Relaxed surfaces of CdCl2 (R-3m)

Miller indices refer to the conventional cell with roughly a = 3.8 Å, c = 17.5 Å. A slab's termination, or an adsorbate's site, needn't be the most stable one. Unless it was free, the lattice is the bulk crystal's, which may come from another functional.

A (0001) slab (3 Cd and 6 Cl atoms), relaxed in r2SCAN+rVV10:
9
Lattice="3.8329 0 0 -1.9165 3.3194 0 0 0 28.8833" pbc="T T F"
Cl 0 0 7.189
Cd 0 2.213 8.627
Cl 1.916 1.106 10.06
Cl 0 2.213 13.006
Cd 1.916 1.106 14.442
Cl 0 0 15.877
Cl 1.916 1.106 18.824
Cd 0 0 20.256
Cl 0 2.213 21.694

A (1 0 -1 10) slab (10 Cd and 20 Cl atoms), relaxed in r2SCAN+rVV10:
30
Lattice="3.8329 0 0 0 12.5003 0 0 0 29.7918" pbc="T T F"
Cl 0 5.915 7.319
Cd 1.916 4.277 8.297
Cl 0 2.658 8.435
Cl 1.916 8.995 8.72
Cd 0 7.366 9.498
Cl 0 11.944 10.241
Cl 1.916 5.772 10.401
Cd 1.916 10.311 11.025
Cl 1.916 2.417 11.776
Cl 0 8.678 11.795
Cd 0 0.761 12.521
Cl 1.916 11.628 13.309
Cl 0 5.343 13.382
Cd 1.916 3.687 14.102
Cl 0 2.034 14.836
Cl 1.916 8.276 14.955
Cd 0 6.623 15.69
Cl 1.916 4.966 16.409
Cl 0 11.183 16.483
Cd 1.916 9.549 17.271
Cl 1.916 1.632 17.997
Cl 0 7.892 18.016
Cd 0 -0.001 18.767
Cl 0 4.538 19.391
Cl 1.916 10.866 19.551
Cd 1.916 2.944 20.294
Cl 0 1.315 21.072
Cl 1.916 7.652 21.357
Cd 0 6.033 21.495
Cl 1.916 4.395 22.472

A (0001) slab (4 Cd and 8 Cl atoms), relaxed in r2SCAN+rVV10 with the first 4 atoms held:
12
Lattice="3.8329 0 0 -1.9165 3.3194 0 0 0 34.6998" pbc="T T F"
Cd 1.916 1.106 14.442
Cl 0 0 15.877
Cl 1.916 1.106 18.823
Cd 0 0 20.258
Cl 0 0 7.189
Cd 0 2.213 8.627
Cl 1.916 1.106 10.06
Cl 0 2.213 13.006
Cl 0 2.213 21.693
Cl 0 0 24.64
Cd 0 2.213 26.073
Cl 1.916 1.106 27.511
